Relaxed crystal structures

Mn2O3(OH) (Pm), relaxed in r2SCAN+U:
{"group": "Pm", "cell": {"a": 5.426, "b": 2.877, "c": 4.605, "beta": 94.6}, "sites": [["Mn", "1a", 0, 0, 0], ["Mn", "1b", 0.5068, 0.5, -0.0014], ["O", "1a", 0.4038, 0, 0.2468], ["O", "1a", 0.5995, 0, 0.7688], ["O", "1b", 0.1753, 0.5, 0.832], ["O", "1b", 0.8313, 0.5, 0.1777], ["H", "1a", 0.4828, 0, 0.456]]}

Mn4O5(OH)3 (Pm), relaxed in r2SCAN+U:
{"group": "Pm", "cell": {"a": 10.622, "b": 2.876, "c": 4.601, "beta": 85.49}, "sites": [["Mn", "1a", 0, 0, 0], ["Mn", "1b", 0.2517, 0.5, 0.054], ["Mn", "1b", 0.7422, 0.5, 0.9799], ["Mn", "1a", 0.5016, 0, 0.5927], ["O", "1b", 0.0468, 0.5, 0.2333], ["O", "1b", 0.9549, 0.5, 0.7489], ["O", "1a", 0.1788, 0, 0.8406], ["O", "1a", 0.8345, 0, 0.1572], ["O", "1a", 0.2993, 0, 0.3133], ["O", "1a", 0.6661, 0, 0.7992], ["O", "1b", 0.4279, 0.5, 0.819], ["O", "1b", 0.5568, 0.5, 0.3171], ["H", "1b", 0.9913, 0.5, 0.5344], ["H", "1a", 0.245, 0, 0.5007], ["H", "1b", 0.506, 0.5, 0.145]]}

Mn4O5(OH)3 (P1), relaxed in r2SCAN+U:
{"group": "P1", "cell": {"a": 3.032, "b": 4.585, "c": 9.825, "alpha": 85.41, "beta": 88.41, "gamma": 84.53}, "sites": [["Mn", "1a", 0, 0, 0], ["Mn", "1a", 0.0005, 0.5167, 0.4932], ["Mn", "1a", 0.4874, 0.9821, 0.7484], ["Mn", "1a", 0.5104, 0.0097, 0.2524], ["O", "1a", 0.0113, 0.2047, 0.8241], ["O", "1a", 0.0374, 0.3028, 0.3225], ["O", "1a", 0.4574, 0.221, 0.5696], ["O", "1a", 0.4668, 0.205, 0.0731], ["O", "1a", 0.5331, 0.7929, 0.9268], ["O", "1a", 0.5351, 0.7793, 0.4254], ["O", "1a", 0.959, 0.6974, 0.6744], ["O", "1a", 0.9908, 0.7927, 0.1732], ["H", "1a", 0.0182, 0.4707, 0.2497], ["H", "1a", 0.4907, 0.0519, 0.5077], ["H", "1a", 0.9795, 0.5231, 0.7441]]}

MnO(OH) (P21/c), relaxed in r2SCAN+U:
{"group": "P2_1/c", "cell": {"a": 5.156, "b": 4.848, "c": 5.666, "beta": 108.85}, "sites": [["Mn", "4e", 0.7637, 0.0099, 0.7567], ["O", "4e", 0.3841, 0.1595, 0.6545], ["O", "4e", 0.8812, 0.1566, 0.1421], ["H", "4e", 0.2799, 0.029, 0.7324]]}

MnO(OH) (P21/c), relaxed in r2SCAN+U:
{"group": "P2_1/n", "cell": {"a": 3.157, "b": 9.731, "c": 4.538, "beta": 96.32}, "sites": [["Mn", "4e", 0.2062, 0.142, 0.0545], ["O", "4e", 0.7551, 0.0509, 0.7951], ["O", "4e", 0.6846, 0.1979, 0.3148], ["H", "4e", 0.7268, 0.0892, 0.5889]]}

MnO(OH) (Pc), relaxed in r2SCAN+U:
{"group": "Pn", "cell": {"a": 3.146, "b": 4.861, "c": 4.4, "beta": 95.68}, "sites": [["Mn", "2a", 0, 0.2334, 0], ["O", "2a", 0.4786, 0.0909, 0.2528], ["O", "2a", 0.5407, 0.4075, 0.7212], ["H", "2a", 0.512, 0.2812, 0.5357]]}

MnO(OH) (P1), relaxed in r2SCAN+U:
{"group": "P1", "cell": {"a": 3.138, "b": 7.448, "c": 4.47, "alpha": 88.53, "beta": 96.31, "gamma": 79.97}, "sites": [["Mn", "1a", 0.126, 0.191, 0.033], ["Mn", "1a", 0.8722, 0.8178, 0.9458], ["Mn", "1a", 0.4999, 0.4957, 0.51], ["O", "1a", 0.7228, 0.0725, 0.7769], ["O", "1a", 0.2785, 0.9325, 0.2029], ["O", "1a", 0.5649, 0.2731, 0.2878], ["O", "1a", 0.4364, 0.7307, 0.7009], ["O", "1a", 0.0152, 0.4025, 0.7719], ["O", "1a", 0.9905, 0.6002, 0.2172], ["H", "1a", 0.6662, 0.1319, 0.5665], ["H", "1a", 0.3327, 0.8734, 0.4117], ["H", "1a", -0.002, 0.5133, 0.0422]]}
